Relaxed surfaces of Ir2Te3Se3 (Pmn21)

Miller indices refer to the conventional cell with roughly a = 11.6 Å, b = 6.2 Å, c = 5.2 Å. A slab's termination, or an adsorbate's site, needn't be the most stable one. Unless it was free, the lattice is the bulk crystal's, which may come from another functional.

A (100) slab (8 Ir, 12 Se and 12 Te atoms), relaxed in r2SCAN+rVV10:
32
Lattice="6.2057 0 0 0 10.3035 0 0 0 25.8459" pbc="T T F"
Se 2.379 1.394 7.422
Te 0.836 3.447 7.371
Te 5.466 1.054 8.958
Te 5.443 6.186 8.962
Se 3.844 4.075 9.087
Se 3.828 9.196 9.106
Ir 1.577 5.024 9.302
Ir 1.658 0.089 9.355
Ir 4.596 2.539 10.967
Se 2.347 6.628 11.029
Ir 4.602 7.668 10.955
Se 2.342 1.49 11.129
Te 0.783 8.727 11.14
Te 0.757 3.614 11.202
Te 5.398 0.947 12.921
Se 3.797 3.977 12.94
Te 5.398 6.099 12.925
Se 3.797 9.128 12.906
Te 0.757 8.765 14.644
Te 0.783 3.575 14.706
Se 2.342 6.642 14.716
Se 2.347 1.477 14.817
Ir 4.602 2.516 14.89
Ir 4.596 7.69 14.878
Ir 1.658 5.241 16.491
Ir 1.577 10.175 16.544
Se 3.828 4.044 16.74
Se 3.844 9.227 16.758
Te 5.443 1.035 16.884
Te 5.466 6.206 16.888
Se 2.379 6.545 18.424
Te 0.836 8.599 18.475

A (100) slab (4 Ir, 6 Se and 6 Te atoms), relaxed in r2SCAN+rVV10 with the first 5 atoms held:
16
Lattice="5.1517 0 0 0 6.2057 0 0 0 24.0227" pbc="T T F"
Se 3.677 2.332 11.005
Ir 2.627 4.612 10.969
Te 1.551 0.812 11.1
Se 1.163 3.805 12.923
Te 4.197 5.42 12.923
Te 1.677 0.858 7.217
Se 3.732 2.325 7.255
Te 4.084 5.412 8.941
Se 1.079 3.871 9.103
Ir 0.042 1.594 9.17
Te 1.536 0.766 14.653
Se 3.647 2.387 14.729
Ir 2.613 4.627 14.889
Ir 5.15 1.666 16.363
Se 1.064 3.788 16.751
Te 4.114 5.567 16.877

A (301) slab (16 Ir, 24 Se and 24 Te atoms), relaxed in r2SCAN+rVV10 with the first 32 atoms held:
64
Lattice="6.2057 0 0 0 19.2797 0 0 0 24.9463" pbc="T T F"
Te 5.394 2.596 10.24
Te 0.812 12.236 10.24
Te 0.812 5.927 10.397
Te 5.42 9.025 10.361
Te 5.394 15.566 10.397
Te 0.786 18.664 10.361
Ir 4.612 4.986 10.935
Ir 1.593 14.625 10.935
Ir 1.593 1.812 10.988
Ir 4.612 11.452 10.988
Se 3.873 0.948 11.587
Se 2.332 4.165 11.592
Se 3.805 7.327 11.627
Se 2.332 10.588 11.587
Se 3.873 13.805 11.592
Se 2.401 16.967 11.627
Te 0.812 8.106 13.32
Te 5.394 17.746 13.32
Te 5.42 4.895 13.44
Te 0.786 14.535 13.44
Te 0.812 1.797 13.477
Te 5.394 11.437 13.477
Ir 4.612 0.856 14.015
Ir 1.593 10.496 14.015
Ir 4.612 7.322 14.068
Ir 1.593 16.962 14.068
Se 2.332 0.035 14.672
Se 3.805 3.197 14.707
Se 2.332 6.458 14.667
Se 3.873 9.675 14.672
Se 2.401 12.837 14.707
Se 3.873 16.098 14.667
Te 5.463 0.531 7.108
Te 0.743 10.17 7.108
Te 5.5 6.804 7.174
Te 0.705 16.444 7.174
Te 0.977 3.635 7.274
Te 5.229 13.275 7.274
Se 2.489 8.262 7.588
Se 3.717 17.902 7.588
Ir 4.759 9.188 7.941
Ir 1.447 18.828 7.941
Ir 1.648 6.044 8.044
Ir 4.558 15.684 8.044
Se 3.905 5.141 8.488
Se 2.3 14.781 8.488
Se 2.384 1.817 8.551
Se 3.821 11.457 8.551
Te 5.388 0.707 16.549
Te 0.818 10.347 16.549
Te 5.374 7.27 16.596
Te 0.832 16.91 16.596
Ir 1.567 6.301 16.892
Ir 4.639 15.941 16.892
Ir 4.385 3.12 17.018
Ir 1.821 12.76 17.018
Te 0.596 4.017 17.363
Te 5.609 13.657 17.363
Se 2.32 8.539 17.644
Se 3.885 18.179 17.644
Se 2.333 2.153 17.739
Se 3.76 5.438 17.652
Se 3.873 11.793 17.739
Se 2.446 15.078 17.652

A (110) slab (8 Ir, 12 Se and 12 Te atoms), relaxed in r2SCAN+rVV10:
32
Lattice="5.1517 0 0 0 13.0903 0 0 0 24.8222" pbc="T T F"
Te 1.835 5.464 7.262
Se 0.909 11.935 7.309
Te 4.083 0.046 8.434
Se 3.747 6.569 8.571
Te 1.51 2.412 8.926
Se 1.257 8.913 8.889
Ir 2.539 11.078 8.902
Ir 0.086 4.592 8.974
Te 4.258 9.687 10.322
Se 3.673 3.178 10.373
Ir 5.147 1.106 10.629
Ir 2.652 7.614 10.57
Se 1.155 5.628 10.852
Te 1.496 12.122 10.96
Te 4.157 6.293 12.245
Se 3.625 12.949 12.244
Se 1.049 2.273 12.578
Te 1.581 8.93 12.577
Te 4.072 3.1 13.862
Se 3.731 9.595 13.97
Ir 2.571 1.026 14.193
Ir 0.076 7.609 14.252
Se 1.097 12.044 14.45
Te 1.682 5.535 14.5
Ir 2.662 10.63 15.848
Ir 5.115 4.145 15.92
Se 3.833 6.309 15.933
Te 4.086 12.81 15.896
Se 1.171 8.653 16.251
Te 1.507 2.087 16.388
Se 3.485 3.288 17.513
Te 4.41 9.758 17.56

A (010) slab (8 Ir, 12 Se and 12 Te atoms), relaxed in r2SCAN+rVV10:
32
Lattice="5.1517 0 0 0 11.5259 0 0 0 25.3274" pbc="T T F"
Se 1.409 0 7.003
Se 0.926 3.39 7.099
Se 0.926 8.136 7.099
Ir 2.581 1.898 8.101
Ir 2.581 9.627 8.101
Te 4.296 0 8.63
Te 4.138 3.901 8.696
Te 4.138 7.625 8.696
Te 1.611 5.763 10.272
Te 1.558 1.821 10.401
Te 1.558 9.705 10.401
Ir 0.068 3.811 11.132
Ir 0.068 7.715 11.132
Se 3.697 1.925 11.919
Se 3.734 5.763 11.9
Se 3.697 9.601 11.919
Se 1.158 0 13.427
Se 1.121 3.838 13.408
Se 1.121 7.688 13.408
Ir 2.644 1.952 14.195
Ir 2.644 9.574 14.195
Te 4.134 3.942 14.926
Te 4.134 7.584 14.926
Te 4.187 0 15.055
Te 1.562 1.862 16.631
Te 1.562 9.664 16.631
Te 1.721 5.763 16.697
Ir 0.005 3.865 17.227
Ir 0.005 7.661 17.227
Se 3.502 2.373 18.228
Se 3.502 9.153 18.228
Se 3.985 5.763 18.324
